Relaxed point defects in Sc3TiHf2C4 (C2/m)

Each is one defect in a periodic cell, named by the atoms that it adds and removes. Nearby atoms may have rearranged, and its site needn't be the most stable one. Unless it was free, the lattice is the bulk crystal's, which may come from another functional.

O in place of one C atom (C23Hf12OSc18Ti6), relaxed in r2SCAN:
60
Lattice="-5.6721 0 8.0169 5.6727 0 8.0177 5.6724 9.82 0.0004" pbc="T T T"
Sc 0.961 1.662 1.423
Ti 3.786 6.549 1.623
C 4.698 4.967 2.623
C 4.681 8.148 2.625
C 1.883 3.275 2.665
Hf -0.012 0 3.984
Hf 2.833 1.658 4.01
Hf 0.016 3.275 4.036
Hf 2.837 4.882 4.008
Hf 5.689 6.545 4.036
Hf 2.859 8.163 4.045
C -1.898 0 5.328
C 3.789 3.277 5.35
C 3.738 0 5.408
C 0.976 1.58 5.392
C 0.97 4.962 5.39
C 3.714 6.561 5.41
C 0.975 8.142 5.373
C 6.649 8.24 5.392
Ti 1.891 0 6.396
Ti 1.878 6.541 6.39
Sc -3.757 0 6.598
Sc -0.948 1.606 6.597
Sc 4.713 1.67 6.6
Sc 1.919 3.273 6.603
Sc -0.962 4.933 6.591
Sc 4.711 4.887 6.592
Sc 7.591 6.547 6.604
Sc 4.724 8.214 6.598
Sc 3.775 0 9.438
Sc 0.95 1.623 9.448
Sc -1.918 3.276 9.432
Sc 0.954 4.938 9.44
Sc 6.626 4.882 9.441
Sc 3.755 6.544 9.433
Sc 0.962 8.158 9.44
Sc 6.623 8.197 9.448
Ti -1.882 0 9.64
Ti 3.786 3.271 9.641
C -3.71 0 10.608
O 1.889 0 10.645
C -0.944 1.573 10.647
C 4.682 1.672 10.642
C 1.949 3.241 10.614
C 4.699 4.853 10.64
C 7.621 6.579 10.614
C 4.729 8.247 10.647
C 1.884 6.545 10.682
Hf -0.015 3.274 12.003
Hf 2.837 4.938 12.025
Hf 5.658 6.546 12.003
Hf 2.833 8.162 12.027
Hf -0.043 0 12.097
Hf 2.86 1.657 12.062
C 0.975 1.678 13.39
C 3.715 3.259 13.428
C 0.97 4.858 13.407
C 3.789 6.543 13.367
Ti 1.878 3.279 14.408
Sc 4.713 8.15 14.617
